Relaxed structures from a DFT study of NMe3 adsorbed on bare NiAl(110)

They can include metastable forms and reference structures, such as a clean host or a free molecule. Learned potentials proposed many of the starting structures, and made any amorphous part.

A slab (Al32C3H9NNi32), relaxed in r2SCAN+rVV10 with the first 32 atoms held:
77
Lattice="11.4299 0 0 -5.7149 8.0822 0 0 0 27" pbc="T T F"
Al 1.429 0 5
Al 4.286 0 5
Al 7.144 0 5
Al 10.001 0 5
Ni 0 2.021 5
Ni 2.857 2.021 5
Ni 5.715 2.021 5
Ni 8.572 2.021 5
Al -1.429 4.041 5
Al 1.429 4.041 5
Al 4.286 4.041 5
Al 7.144 4.041 5
Ni -2.857 6.062 5
Ni 0 6.062 5
Ni 2.857 6.062 5
Ni 5.715 6.062 5
Ni 0 0 7.021
Ni 2.857 0 7.021
Ni 5.715 0 7.021
Ni 8.572 0 7.021
Al -1.429 2.021 7.021
Al 1.429 2.021 7.021
Al 4.286 2.021 7.021
Al 7.144 2.021 7.021
Ni -2.857 4.041 7.021
Ni 0 4.041 7.021
Ni 2.857 4.041 7.021
Ni 5.715 4.041 7.021
Al -4.286 6.062 7.021
Al -1.429 6.062 7.021
Al 1.429 6.062 7.021
Al 4.286 6.062 7.021
Al 4.287 0 9.043
Al 10.001 0.004 9.043
Ni 0.004 2.022 9.008
Ni 2.856 2.017 9.009
Ni 5.717 2.018 9.011
Ni 8.568 2.022 9.01
Al -1.43 4.041 9.041
Al 1.431 4.045 9.038
Al 4.287 4.036 9.037
Al 7.141 4.044 9.037
Ni -2.858 6.063 9.008
Ni 0 6.061 9.007
Ni 2.886 6.061 9.038
Ni 5.687 6.061 9.038
Al -4.288 8.079 9.036
Al 1.43 8.08 9.035
Ni 2.854 0.005 10.947
Ni 5.718 0.004 10.946
Ni 0.002 4.042 10.944
Ni 2.876 4.05 10.936
Ni 5.699 4.05 10.937
Ni 8.569 4.043 10.943
Ni 2.863 8.077 10.939
Ni 5.709 8.078 10.939
Al -1.43 2.023 11.122
Al 1.429 2.025 11.128
Al 4.287 2.023 11.134
Al 7.144 2.023 11.132
Al -4.28 6.065 11.093
Al -1.429 6.063 11.134
Al 1.423 6.066 11.091
Al 4.286 6.067 11.467
N 4.288 6.056 13.663
H 5.448 4.296 13.754
H 2.982 4.401 13.763
H 5.252 7.922 13.82
H 3.485 7.995 13.827
H 6.372 5.803 13.875
H 2.19 5.984 13.871
C 5.451 5.303 14.174
C 3.064 5.408 14.175
C 4.348 7.435 14.188
H 5.407 5.255 15.268
H 3.101 5.363 15.27
H 4.351 7.415 15.284

A slab (Al32C3H9NNi32), relaxed in r2SCAN+rVV10 with the first 32 atoms held:
77
Lattice="11.4299 0 0 -5.7149 8.0822 0 0 0 27" pbc="T T F"
Al 1.429 0 5
Al 4.286 0 5
Al 7.144 0 5
Al 10.001 0 5
Ni 0 2.021 5
Ni 2.857 2.021 5
Ni 5.715 2.021 5
Ni 8.572 2.021 5
Al -1.429 4.041 5
Al 1.429 4.041 5
Al 4.286 4.041 5
Al 7.144 4.041 5
Ni -2.857 6.062 5
Ni 0 6.062 5
Ni 2.857 6.062 5
Ni 5.715 6.062 5
Ni 0 0 7.021
Ni 2.857 0 7.021
Ni 5.715 0 7.021
Ni 8.572 0 7.021
Al -1.429 2.021 7.021
Al 1.429 2.021 7.021
Al 4.286 2.021 7.021
Al 7.144 2.021 7.021
Ni -2.857 4.041 7.021
Ni 0 4.041 7.021
Ni 2.857 4.041 7.021
Ni 5.715 4.041 7.021
Al -4.286 6.062 7.021
Al -1.429 6.062 7.021
Al 1.429 6.062 7.021
Al 4.286 6.062 7.021
Al 7.138 0.004 9.035
Al 10.004 0.005 9.034
Ni 0.002 2.033 9.002
Ni 2.858 2.016 9.014
Ni 5.716 2.033 9.004
Ni 8.57 2.02 9.012
Al -1.433 4.043 9.036
Al 7.147 4.043 9.037
Ni -2.856 6.066 9.016
Ni -0.003 6.056 9.001
Ni 2.856 6.07 9.02
Ni 5.715 6.054 8.998
Al -4.288 8.08 9.035
Al -1.424 8.081 9.036
Al 1.465 4.044 9.106
Al 4.249 4.043 9.105
Ni 0 0.003 10.944
Ni 2.856 0.01 10.946
Ni 5.714 0.004 10.946
Ni -0.037 4.04 10.946
Ni 5.749 4.044 10.948
Ni 2.858 8.072 10.941
Ni -2.857 4.043 10.953
Al 1.409 2.004 11.08
Al 4.311 2.005 11.082
Al 7.147 2.013 11.142
Al 9.992 2.013 11.135
Al -4.281 6.07 11.14
Al -1.431 6.072 11.144
Al 1.395 6.079 11.086
Al 4.315 6.077 11.081
Ni 2.855 4.046 11.238
N 2.845 4.05 13.635
H 0.739 4.121 13.741
H 3.79 2.176 13.831
H 1.437 2.496 13.848
H 4.889 3.572 13.789
H 3.992 5.81 13.839
H 2.237 6.066 13.824
C 1.566 3.538 14.149
C 3.929 3.209 14.159
C 3.034 5.405 14.171
H 1.548 3.589 15.247
H 3.932 3.227 15.259
H 3.025 5.385 15.27

A slab (Al32C3H9NNi32), relaxed in rev-vdW-DF2 with the first 32 atoms held:
77
Lattice="11.5225 0 0 -5.7612 8.1476 0 0 0 27.2187" pbc="T T F"
Al 1.441 0 5.04
Al 4.321 0 5.04
Al 7.202 0 5.04
Al 10.082 0 5.04
Ni 0 2.037 5.04
Ni 2.88 2.037 5.04
Ni 5.761 2.037 5.04
Ni 8.641 2.037 5.04
Al -1.441 4.074 5.04
Al 1.441 4.074 5.04
Al 4.321 4.074 5.04
Al 7.202 4.074 5.04
Ni -2.88 6.111 5.04
Ni 0 6.111 5.04
Ni 2.88 6.111 5.04
Ni 5.761 6.111 5.04
Ni 0 0 7.078
Ni 2.88 0 7.078
Ni 5.761 0 7.078
Ni 8.641 0 7.078
Al -1.441 2.037 7.078
Al 1.441 2.037 7.078
Al 4.321 2.037 7.078
Al 7.202 2.037 7.078
Ni -2.88 4.074 7.078
Ni 0 4.074 7.078
Ni 2.88 4.074 7.078
Ni 5.761 4.074 7.078
Al -4.321 6.111 7.078
Al -1.441 6.111 7.078
Al 1.441 6.111 7.078
Al 4.321 6.111 7.078
Al 4.322 0 9.12
Ni 0.003 2.037 9.077
Ni 2.88 2.035 9.079
Ni 5.762 2.036 9.081
Ni 8.638 2.037 9.08
Al -1.441 4.074 9.117
Al 1.442 4.076 9.114
Al 4.322 4.074 9.112
Al 7.2 4.076 9.113
Ni -2.88 6.112 9.078
Ni 0 6.111 9.078
Ni 2.902 6.11 9.1
Ni 5.739 6.111 9.1
Al -4.321 8.145 9.112
Al 1.44 8.146 9.111
Al 4.32 8.147 9.119
Ni 2.879 0.004 11.041
Ni 5.764 0.003 11.041
Ni 0.002 4.074 11.039
Ni 2.902 4.081 11.028
Ni 5.742 4.082 11.029
Ni 8.639 4.075 11.038
Ni 2.887 8.142 11.032
Ni 5.753 8.142 11.031
Al -1.441 2.038 11.222
Al 1.44 2.039 11.228
Al 4.322 2.039 11.236
Al 7.201 2.04 11.231
Al -4.319 6.113 11.189
Al -1.44 6.112 11.236
Al 1.438 6.114 11.19
Al 4.32 6.116 11.572
N 4.318 6.11 13.795
H 3.154 4.341 13.886
H 5.624 4.443 13.882
H 3.354 7.989 13.93
H 5.135 8.056 13.945
H 2.222 5.86 13.986
H 6.427 6.035 13.987
C 3.147 5.359 14.301
C 5.546 5.457 14.3
C 4.261 7.497 14.309
H 3.178 5.317 15.405
H 5.519 5.408 15.403
H 4.253 7.489 15.414

A slab (Al32C3H9NNi32), relaxed in vdW-DF2 with the first 32 atoms held:
77
Lattice="11.7522 0 0 -5.8761 8.3101 0 0 0 27.7614" pbc="T T F"
Al 1.469 0 5.141
Al 4.407 0 5.141
Al 7.346 0 5.141
Al 10.283 0 5.141
Ni 0 2.078 5.141
Ni 2.938 2.078 5.141
Ni 5.876 2.078 5.141
Ni 8.814 2.078 5.141
Al -1.469 4.155 5.141
Al 1.469 4.155 5.141
Al 4.407 4.155 5.141
Al 7.346 4.155 5.141
Ni -2.938 6.233 5.141
Ni 0 6.233 5.141
Ni 2.938 6.233 5.141
Ni 5.876 6.233 5.141
Ni 0 0 7.219
Ni 2.938 0 7.219
Ni 5.876 0 7.219
Ni 8.814 0 7.219
Al -1.469 2.078 7.219
Al 1.469 2.078 7.219
Al 4.407 2.078 7.219
Al 7.346 2.078 7.219
Ni -2.938 4.155 7.219
Ni 0 4.155 7.219
Ni 2.938 4.155 7.219
Ni 5.876 4.155 7.219
Al -4.407 6.233 7.219
Al -1.469 6.233 7.219
Al 1.469 6.233 7.219
Al 4.407 6.233 7.219
Ni 0.001 2.076 9.25
Ni 2.948 6.231 9.247
Ni 5.866 6.234 9.246
Al 1.466 -0.001 9.312
Al 4.408 -0.001 9.314
Ni 2.938 2.077 9.251
Ni 5.877 2.078 9.253
Ni 8.812 2.076 9.253
Al -1.47 4.156 9.312
Al 1.472 4.156 9.312
Al 4.409 4.161 9.303
Al 7.341 4.156 9.311
Ni -2.939 6.234 9.25
Ni 0.001 6.232 9.251
Al 1.472 8.309 9.31
Al 4.406 8.303 9.309
Ni 2.935 0.005 11.283
Ni 5.881 0.003 11.282
Ni 0.004 4.154 11.281
Ni 2.974 4.17 11.272
Ni 5.842 4.172 11.277
Ni 8.809 4.156 11.28
Ni 2.962 8.295 11.278
Ni 5.847 8.295 11.279
Al 1.476 6.235 11.418
Al 7.338 6.236 11.413
Al -1.469 2.08 11.457
Al 1.468 2.079 11.457
Al 4.409 2.078 11.467
Al 7.344 2.081 11.459
Al -1.469 6.234 11.47
Al 4.407 6.236 11.894
N 4.397 6.229 14.206
H 3.388 4.36 14.312
H 5.849 4.68 14.328
H 3.277 8.032 14.341
H 2.326 5.775 14.385
H 6.514 6.323 14.393
H 5.034 8.249 14.374
C 3.281 5.367 14.714
C 5.695 5.684 14.722
C 4.213 7.624 14.724
H 3.301 5.332 15.81
H 5.681 5.653 15.818
H 4.193 7.62 15.821
